Mo6CuSi (Pm-3)

Mo6CuSi was derived from V6CuSi (Pm-3; itself a constructed crystal) by replacing V by Mo.

Structure relaxed by r2SCAN in our DFT code. Relaxed separately: PBEsol (our DFT code) and the machine-learned potential SevenNet-l3i5.

Computing times, on virtual CPUs of a shared AMD EPYC server
Method | k-points | One run
r2SCAN (our DFT code) | 7×7×7 | 19 s on 1 CPU
PBEsol (our DFT code) | 7×7×7 | 16 s on 1 CPU
r2SCAN+rVV10 (our DFT code) | 7×7×7 | 16 s on 1 CPU
MS-B86bl (VASP) | 7×7×7 | not given
HSE06 (our DFT code) | 6×6×6 | 37 s on 4 CPUs
MN12-SX (VASP) | 6×6×6 | not given
SevenNet-l3i5 | n/a | under 1 s on 1 CPU
One run is the wall time to compute the 8-atom cell from scratch, at fixed geometry with those k-points, plus any analysis of its bands, orbitals and charges, which differs between methods. MN12-SX (VASP) takes its exact exchange from every second k-point along each axis.

The resistivity is only the part that phonons cause in a perfect, ordered crystal, by the Boltzmann equation with harmonic phonons and no thermal expansion. In tests, half of 74 compounds measured 1.1 to 2 times r2SCAN's value, or 1.2 to 2.1 times PBEsol's, in part from their defects. A quarter measured more, carbides often several times as much, and a few about a third less than was computed.

The crystal is cubic (Pm-3). Its primitive cell in JSON:
{"lattice_angstrom": [[4.8866, 0.0, 0.0], [0.0, 4.8866, 0.0], [0.0, 0.0, 4.8866]], "species": ["Si", "Mo", "Mo", "Mo", "Mo", "Mo", "Mo", "Cu"], "fractional": [[0.5, 0.5, 0.5], [0.2526, 0.0, 0.5], [0.7474, 0.0, 0.5], [0.5, 0.2526, 0.0], [0.5, 0.7474, 0.0], [0.0, 0.5, 0.2526], [0.0, 0.5, 0.7474], [0.0, 0.0, 0.0]]}

Property | Method and value
Formation energy (eV/atom) | r2SCAN gives −0.112, PBEsol gives −0.142, SevenNet-l3i5 gives −0.126
Volume per atom (Å³) | r2SCAN gives 14.59, PBEsol gives 14.36, SevenNet-l3i5 gives 14.87
Resistivity from phonons at 300 K (mean over directions), in μΩ cm | r2SCAN gives 47.9, PBEsol gives 41.7
Bulk modulus (GPa) | PBEsol gives 264, SevenNet-l3i5 gives 244

It has no band gap in r2SCAN, and the states at the Fermi level are mainly Mo d. It has none in HSE06 or MN12-SX either.

At 0 K, r2SCAN finds no imaginary vibration in a supercell of 216 atoms.